Relaxed point defects in MgGa2GeN4 (I-42m)

Each is one defect in a periodic cell, named by the atoms that it adds and removes. Nearby atoms may have rearranged, and its site needn't be the most stable one. Unless it was free, the lattice is the bulk crystal's, which may come from another functional.

One interstitial Fe atom (FeGa20Ge10Mg10N40, charge -1, atomic moments summing to 1.1 μB), loosely relaxed in r2SCAN:
81
Lattice="-4.5741 0 8.8146 -9.1482 4.5741 0 -6.8612 -6.8612 -4.4073" pbc="T T T"
Mg -6.852 -6.834 -4.379
N -8.081 -5.635 -3.287
N -10.211 -3.511 -3.317
Ga -11.425 -4.599 -2.242
Ga -6.86 -4.557 -2.216
Ga -13.716 -2.283 -2.209
Ga -9.16 -2.304 -2.197
Ga -11.473 0 -2.144
N -12.494 -3.396 -1.167
N -10.379 -5.812 -1.137
N -7.948 -3.37 -1.133
N -14.936 -1.212 -1.133
N -10.38 -1.248 -1.121
N -5.76 -1.204 -1.106
N -12.533 1.243 -1.099
N -7.91 1.249 -1.09
Mg -9.164 -4.59 -0.052
Ge -6.886 -2.269 -0.052
Mg -9.15 -0.003 -0.056
Ge -16.003 -2.292 -0.032
Ge -11.428 -2.345 -0.041
Mg -13.729 0.011 -0.013
Mg -4.561 0.011 -0.013
Ge -11.452 2.304 0
Ge -6.847 2.3 0.007
N -14.95 -3.453 0.992
N -5.855 -3.333 1.036
N -12.502 -1.302 1.014
N -17.135 -1.242 1.027
N -10.339 1.223 1.047
N -10.351 -3.39 1.09
N -7.952 -1.211 1.074
N -3.362 -1.19 1.09
N -5.79 1.204 1.093
N -7.921 3.363 1.111
Ga -13.716 -2.444 2.111
Ga -16.089 -0.006 2.139
Ga -11.412 -4.6 2.194
Ga -18.281 -2.274 2.2
Ga -9.149 -2.294 2.181
Ga -4.587 -2.265 2.18
Ga -11.379 -0.002 2.153
Ga -6.873 -0.018 2.174
Ga -2.287 -0.012 2.192
Ga -9.155 2.279 2.181
Fe -13.668 -0.078 2.66
N -14.989 -1.335 3.036
N -10.2 -5.647 3.304
N -12.632 -3.553 3.279
N -17.228 -3.515 3.282
N -8.094 -3.504 3.284
N -10.196 -1.08 3.272
N -5.658 -1.061 3.286
N -8.092 1.043 3.254
N -12.474 1.237 3.335
N -10.203 3.512 3.262
Mg -6.847 2.236 4.331
Ge -13.711 -4.583 4.398
Ge -9.157 -4.55 4.409
Mg -16.02 -2.291 4.398
Mg -6.812 -2.343 4.397
Mg -11.518 -2.205 4.369
Ge -9.139 -0.015 4.391
Ge -4.577 -0.01 4.395
Mg -11.367 2.352 4.47
Ge -13.644 0.161 4.71
N -10.245 -3.469 5.491
N -8.057 -1.082 5.494
N -17.23 -1.048 5.52
N -10.187 1.055 5.524
N -5.64 1.065 5.501
N -12.661 3.529 5.541
N -12.616 -1.056 5.692
N -14.828 1.156 5.74
Ga -9.154 -2.275 6.591
Ga -6.863 0.004 6.598
Ga -9.132 2.29 6.594
Ga -11.383 0.034 6.666
Ga -13.709 2.371 6.706
N -7.925 1.227 7.691
N -5.807 -1.154 7.751

One interstitial Fe atom (FeGa20Ge10Mg10N40, charge +1, atomic moments summing to 2.8 μB), loosely relaxed in r2SCAN:
81
Lattice="-4.5741 0 8.8146 -9.1482 4.5741 0 -6.8612 -6.8612 -4.4073" pbc="T T T"
Mg -16.009 -2.287 -4.396
N -8.072 -5.634 -3.303
N -10.223 -3.525 -3.291
Ga -11.436 -4.59 -2.2
Ga -6.878 -4.574 -2.209
Ga -13.726 -2.337 -2.233
Ga -9.17 -2.318 -2.192
Ga -11.413 -0.004 -2.217
N -14.976 -1.282 -1.178
N -12.448 1.259 -1.173
N -10.364 -5.798 -1.108
N -12.507 -3.366 -1.11
N -7.953 -3.369 -1.12
N -10.374 -1.225 -1.107
N -5.771 -1.191 -1.131
N -7.925 1.213 -1.119
Mg -13.667 -0.058 -0.31
Ge -6.894 -2.243 -0.082
Mg -9.166 -4.574 -0.004
Ge -16.008 -2.304 -0.009
Ge -11.44 -2.298 -0.004
Mg -9.143 -0.002 -0.013
Mg -4.561 0.02 -0.015
Ge -11.42 2.293 -0.011
Ge -6.858 2.269 -0.006
N -5.773 -3.367 0.829
N -14.943 -3.362 1.109
N -10.376 -3.353 1.117
N -17.136 -1.275 1.093
N -12.528 -1.2 1.108
N -7.922 -1.227 1.106
N -3.301 -1.161 1.092
N -10.359 1.22 1.1
N -5.788 1.211 1.108
N -7.931 3.332 1.091
Fe -14.022 0.288 2.058
Ga -11.425 -4.583 2.217
Ga -13.707 -2.371 2.209
Ga -18.328 -2.329 2.22
Ga -9.151 -2.288 2.195
Ga -4.496 -2.073 2.235
Ga -16.223 -0.092 2.25
Ga -11.354 -0.013 2.2
Ga -6.872 0.014 2.192
Ga -2.248 0.032 2.217
Ga -9.146 2.287 2.199
N -10.212 -5.654 3.307
N -17.227 -3.519 3.297
N -12.627 -3.522 3.317
N -8.118 -3.505 3.325
N -10.193 -1.088 3.306
N -5.654 -1.027 3.314
N -8.08 1.072 3.287
N -10.218 3.492 3.296
N -14.735 -1.132 3.384
N -12.592 1.008 3.37
Ge -13.721 -4.581 4.41
Ge -9.173 -4.588 4.441
Mg -16.021 -2.32 4.433
Mg -11.419 -2.295 4.423
Mg -6.84 -2.303 4.395
Ge -9.129 0.001 4.404
Ge -4.569 0.024 4.431
Mg -11.413 2.291 4.43
Mg -6.862 2.277 4.406
Ge -13.677 -0.036 4.556
N -10.21 -3.505 5.549
N -17.228 -1.076 5.532
N -8.052 -1.062 5.499
N -14.776 1.071 5.537
N -10.197 1.068 5.513
N -5.638 1.081 5.53
N -12.668 3.49 5.515
N -12.613 -1.113 5.591
Ga -9.127 -2.255 6.592
Ga -11.405 0.021 6.615
Ga -6.85 0.002 6.612
Ga -13.723 2.298 6.631
Ga -9.145 2.28 6.612
N -5.78 -1.206 7.71
N -7.918 1.226 7.694

One interstitial Fe atom (FeGa20Ge10Mg10N40, charge +3, atomic moments summing to 4.5 μB), loosely relaxed in r2SCAN:
81
Lattice="-4.5741 0 8.8146 -9.1482 4.5741 0 -6.8612 -6.8612 -4.4073" pbc="T T T"
Mg -6.856 -6.851 -4.402
N -8.089 -5.645 -3.304
N -10.216 -3.5 -3.289
Ga -11.44 -4.584 -2.207
Ga -6.896 -4.583 -2.23
Ga -13.726 -2.322 -2.24
Ga -9.156 -2.324 -2.169
Ga -11.419 0 -2.204
N -14.994 -1.276 -1.176
N -12.453 1.271 -1.164
N -10.377 -5.796 -1.116
N -12.516 -3.353 -1.112
N -7.925 -3.382 -1.087
N -10.364 -1.212 -1.097
N -5.768 -1.23 -1.094
N -7.916 1.218 -1.12
Mg -13.734 0.003 -0.399
Mg -9.186 -4.581 -0.006
Ge -16.03 -2.306 -0.024
Ge -11.422 -2.312 -0.039
Ge -6.874 -2.274 -0.035
Mg -9.109 -0.002 -0.017
Mg -4.562 0.028 -0.014
Ge -11.413 2.31 -0.021
Ge -6.854 2.281 -0.006
N -14.971 -3.393 1.079
N -5.756 -3.402 1.112
N -10.393 -3.333 1.123
N -17.115 -1.249 1.09
N -12.547 -1.181 1.1
N -7.903 -1.247 1.119
N -3.327 -1.189 1.091
N -10.328 1.241 1.077
N -5.79 1.217 1.108
N -7.924 3.35 1.087
Fe -13.722 -0.008 2.043
Ga -11.422 -4.595 2.212
Ga -13.735 -2.522 2.201
Ga -18.321 -2.316 2.215
Ga -9.146 -2.29 2.198
Ga -4.564 -2.064 2.205
Ga -16.232 -0.023 2.213
Ga -11.211 0.014 2.197
Ga -6.872 0.024 2.195
Ga -2.273 0.022 2.213
Ga -9.126 2.314 2.195
N -10.203 -5.641 3.301
N -17.225 -3.509 3.289
N -12.629 -3.533 3.33
N -8.105 -3.487 3.332
N -14.766 -1.056 3.289
N -10.19 -1.092 3.321
N -5.668 -1.036 3.32
N -12.67 1.038 3.281
N -8.095 1.068 3.276
N -10.233 3.489 3.285
Ge -13.74 -4.595 4.422
Ge -9.169 -4.582 4.438
Mg -16.033 -2.316 4.428
Mg -11.42 -2.303 4.427
Mg -6.862 -2.272 4.423
Ge -9.123 0.014 4.418
Ge -4.573 0.025 4.427
Mg -11.422 2.303 4.427
Mg -6.863 2.259 4.38
Ge -13.704 -0.01 4.597
N -17.217 -1.063 5.529
N -8.063 -1.046 5.516
N -14.79 1.094 5.546
N -10.231 1.053 5.509
N -5.642 1.085 5.525
N -12.664 3.498 5.508
N -10.211 -3.507 5.553
N -12.626 -1.107 5.574
Ga -9.128 -2.247 6.583
Ga -11.406 0.005 6.642
Ga -6.85 0.016 6.617
Ga -13.707 2.319 6.645
Ga -9.173 2.264 6.611
N -5.78 -1.195 7.706
N -7.931 1.232 7.69
